Relaxed surfaces of Rh3Ir (P63/mmc)

Miller indices refer to the conventional cell with roughly a = 5.4 Å, c = 4.3 Å. A slab's termination, or an adsorbate's site, needn't be the most stable one. Unless it was free, the lattice is the bulk crystal's, which may come from another functional.

A (10-10) slab (6 Ir and 18 Rh atoms), relaxed in r2SCAN:
24
Lattice="4.3697 0 0 0 5.4162 0 0 0 26.845" pbc="T T F"
Rh 1.092 1.338 7.309
Rh 1.092 4.079 7.309
Ir 3.277 0 7.936
Rh 3.277 2.708 7.911
Ir 1.092 2.708 9.516
Rh 1.092 0 9.578
Rh 3.277 1.358 10.288
Rh 3.277 4.058 10.288
Rh 1.092 1.363 11.863
Rh 1.092 4.053 11.863
Rh 3.277 0 12.64
Ir 3.277 2.708 12.61
Ir 1.092 0 14.235
Rh 1.092 2.708 14.205
Rh 3.277 1.345 14.982
Rh 3.277 4.071 14.982
Rh 1.092 1.35 16.557
Rh 1.092 4.066 16.557
Ir 3.277 0 17.329
Rh 3.277 2.708 17.267
Rh 1.092 0 18.934
Ir 1.092 2.708 18.909
Rh 3.277 1.37 19.536
Rh 3.277 4.046 19.536

A (0001) slab (6 Ir and 18 Rh atoms), relaxed in r2SCAN:
24
Lattice="5.4162 0 0 -2.7081 4.6905 0 0 0 25.2643" pbc="T T F"
Rh 1.361 0.786 7.205
Rh 4.055 0.786 7.205
Ir 0 3.127 7.224
Rh 2.708 3.118 7.205
Ir 2.708 1.564 9.336
Rh 0 1.57 9.371
Rh -1.348 3.906 9.371
Rh 1.348 3.906 9.371
Rh 1.358 0.784 11.534
Rh 4.059 0.784 11.534
Rh 2.708 3.123 11.534
Ir 0 3.127 11.55
Rh 0 1.568 13.73
Ir 2.708 1.564 13.714
Rh -1.35 3.907 13.73
Rh 1.35 3.907 13.73
Rh 1.36 0.785 15.893
Rh 4.056 0.785 15.893
Ir 0 3.127 15.928
Rh 2.708 3.121 15.893
Ir 2.708 1.564 18.04
Rh 0 1.572 18.06
Rh -1.347 3.905 18.06
Rh 1.347 3.905 18.06

A (20-21) slab (10 Ir and 30 Rh atoms), relaxed in r2SCAN:
40
Lattice="5.4162 0 0 2.7081 9.9186 0 0 0 22.9529" pbc="T T F"
Rh 2.708 4.307 7.231
Rh 4.056 9.36 7.241
Rh 6.776 9.36 7.241
Ir 5.416 4.377 7.278
Rh 5.416 1.722 7.519
Rh 4.059 6.601 7.522
Rh 6.773 6.601 7.522
Ir 2.708 1.652 7.56
Rh 2.708 8.202 9.22
Ir 5.416 8.204 9.179
Rh 1.352 3.252 9.253
Rh 4.064 3.252 9.253
Rh 1.358 0.593 9.601
Rh 4.058 0.593 9.601
Ir 2.708 5.549 9.554
Rh 5.416 5.562 9.611
Ir 2.708 2.141 11.308
Rh 5.416 2.161 11.317
Rh 4.053 7.103 11.283
Rh 6.78 7.103 11.283
Ir 2.708 9.41 11.645
Rh 5.416 9.389 11.636
Rh 1.363 4.447 11.67
Rh 4.053 4.447 11.67
Rh 5.416 5.989 13.342
Rh 1.35 1.04 13.352
Rh 4.066 1.04 13.352
Ir 2.708 6.002 13.399
Rh 2.708 3.349 13.733
Rh 4.064 8.299 13.7
Rh 6.769 8.299 13.7
Ir 5.416 3.346 13.774
Rh 1.357 4.95 15.431
Rh 4.059 4.95 15.431
Rh 5.416 9.829 15.434
Ir 2.708 9.899 15.392
Rh 1.36 2.191 15.712
Rh 4.056 2.191 15.712
Rh 2.708 7.243 15.722
Ir 5.416 7.174 15.675

A (30-31) slab (14 Ir and 42 Rh atoms), relaxed in r2SCAN:
56
Lattice="5.4162 0 0 2.7081 13.923 0 0 0 23.9087" pbc="T T F"
Rh 1.339 2.237 7.312
Rh 4.077 2.237 7.312
Rh 5.416 13.829 7.261
Ir 2.708 13.921 7.31
Rh 2.708 11.349 7.916
Rh 4.057 9.073 7.951
Rh 6.776 9.073 7.951
Ir 5.416 11.291 7.955
Rh 2.709 4.143 8.622
Ir 5.416 4.137 8.587
Rh 1.351 6.389 8.656
Rh 4.066 6.389 8.657
Ir 2.708 1.536 9.395
Rh 4.062 13.138 9.418
Rh 6.771 13.138 9.418
Rh 5.416 1.554 9.458
Ir 5.416 8.224 10.036
Rh 2.708 8.221 10.07
Rh 4.067 10.57 10.122
Rh 6.766 10.57 10.122
Rh 1.355 3.334 10.859
Rh 4.061 3.334 10.859
Ir 2.708 5.658 10.854
Rh 5.416 5.657 10.859
Rh 1.362 0.746 11.631
Rh 4.054 0.746 11.631
Rh 2.708 12.366 11.613
Ir 5.416 12.352 11.605
Rh 4.055 7.482 12.278
Rh 6.778 7.483 12.278
Ir 2.708 9.799 12.303
Rh 5.416 9.786 12.296
Rh 5.416 2.571 13.049
Rh 1.355 4.895 13.049
Rh 4.061 4.895 13.05
Ir 2.708 2.571 13.055
Rh 2.708 0.007 13.839
Rh 4.058 11.582 13.787
Rh 6.775 11.582 13.787
Ir 5.416 0.004 13.873
Ir 2.708 6.692 14.514
Rh 5.416 6.674 14.451
Rh 4.063 9.013 14.49
Rh 6.769 9.013 14.491
Rh 1.351 1.84 15.252
Rh 4.065 1.84 15.252
Rh 2.708 4.085 15.287
Ir 5.416 4.092 15.322
Rh 5.416 10.803 15.993
Ir 2.708 10.86 15.953
Rh 4.067 13.078 15.958
Rh 6.764 13.079 15.958
Rh 1.339 5.992 16.596
Rh 4.077 5.992 16.597
Ir 5.416 8.23 16.599
Rh 2.708 8.323 16.648
